Relaxed point defects in NiCo2S4 (Fd-3m)

Each is one defect in a periodic cell, named by the atoms that it adds and removes. Nearby atoms may have rearranged, and its site needn't be the most stable one. Unless it was free, the lattice is the bulk crystal's, which may come from another functional.

One Ni vacancy (Co16Ni7S32), relaxed in r2SCAN:
55
Lattice="0 0 9.2992 0 -9.2992 0 9.2992 0 0" pbc="T T T"
S 6.898 -9.212 0.087
S 4.726 -7.062 0.087
S 2.238 -4.574 0.087
S 0.087 -2.401 0.087
Ni 5.812 -3.487 1.162
S 4.726 -9.212 2.238
S 6.898 -7.062 2.238
S 0.087 -4.574 2.238
S 2.238 -2.401 2.238
Co 4.643 -6.964 2.336
Co 2.336 -4.657 2.336
Co 9.288 -2.318 2.336
Co 6.981 -0.011 2.336
S 2.428 -6.871 2.428
S 4.57 -4.73 2.41
S 7.054 -2.245 2.41
S 9.196 -0.103 2.428
Ni 8.137 -5.812 3.487
Ni 3.487 -1.162 3.487
Co 2.336 -6.964 4.643
S 4.57 -6.889 4.57
S 2.41 -4.73 4.57
Co 4.648 -4.651 4.648
Co 6.976 -2.323 4.648
S 9.214 -2.245 4.57
S 7.054 -0.085 4.57
Co 9.288 -0.011 4.643
S 2.238 -9.212 4.726
S 0.087 -7.062 4.726
S 6.892 -4.567 4.732
S 4.732 -2.407 4.732
Ni 5.812 -8.137 5.812
Ni 1.162 -3.487 5.812
S 0.087 -9.212 6.898
S 2.238 -7.062 6.898
S 4.732 -4.567 6.892
S 6.892 -2.407 6.892
Co 9.288 -6.964 6.981
Co 6.976 -4.651 6.976
Co 4.648 -2.323 6.976
Co 2.336 -0.011 6.981
S 7.054 -6.889 7.054
S 9.214 -4.73 7.054
S 2.41 -2.245 7.054
S 4.57 -0.085 7.054
Ni 3.487 -5.812 8.137
Ni 8.137 -1.162 8.137
S 9.196 -6.871 9.196
S 7.054 -4.73 9.214
S 4.57 -2.245 9.214
S 2.428 -0.103 9.196
Co 6.981 -6.964 9.288
Co 9.288 -4.657 9.288
Co 2.336 -2.318 9.288
Co 4.643 -0.011 9.288

One S vacancy (Co16Ni8S31), relaxed in r2SCAN:
55
Lattice="0 0 9.2992 0 -9.2992 0 9.2992 0 0" pbc="T T T"
S 6.885 -9.221 0.078
S 4.709 -7.058 0.122
S 2.241 -4.59 0.122
S 0.078 -2.414 0.078
Ni 1.002 -8.297 1.002
Ni 5.807 -3.492 1.162
S 4.709 -9.177 2.241
S 6.907 -7.056 2.244
S 0.122 -4.59 2.241
S 2.244 -2.392 2.244
Co 9.296 -2.336 2.318
Co 6.963 -0.003 2.318
Co 4.747 -6.947 2.352
S 4.548 -4.751 2.418
Co 2.352 -4.553 2.352
S 7.05 -2.249 2.406
S 9.203 -0.096 2.423
Ni 8.142 -5.816 3.484
Ni 3.484 -1.157 3.484
S 4.548 -6.881 4.548
S 2.418 -4.751 4.548
S 9.22 -2.246 4.563
S 7.053 -0.079 4.563
S 2.241 -9.177 4.709
S 0.122 -7.058 4.709
Co 2.352 -6.947 4.747
Co 4.664 -4.635 4.664
S 6.897 -4.568 4.732
S 4.732 -2.402 4.732
Co 6.978 -2.322 4.65
Co 9.291 -0.008 4.662
Ni 5.807 -8.137 5.807
Ni 1.162 -3.492 5.807
S 0.078 -9.221 6.885
S 2.244 -7.056 6.907
S 4.732 -4.568 6.897
S 6.89 -2.409 6.89
Co 9.296 -6.981 6.963
Co 6.978 -4.649 6.978
Co 4.65 -2.322 6.978
Co 2.318 -0.003 6.963
S 7.05 -6.893 7.05
S 9.22 -4.736 7.053
S 2.406 -2.249 7.05
S 4.563 -0.079 7.053
Ni 3.484 -5.816 8.142
Ni 8.133 -1.166 8.133
S 9.203 -6.877 9.203
S 7.053 -4.736 9.22
S 4.563 -2.246 9.22
S 2.423 -0.096 9.203
Co 6.963 -6.981 9.296
Co 9.291 -4.637 9.291
Co 2.318 -2.336 9.296
Co 4.662 -0.008 9.291
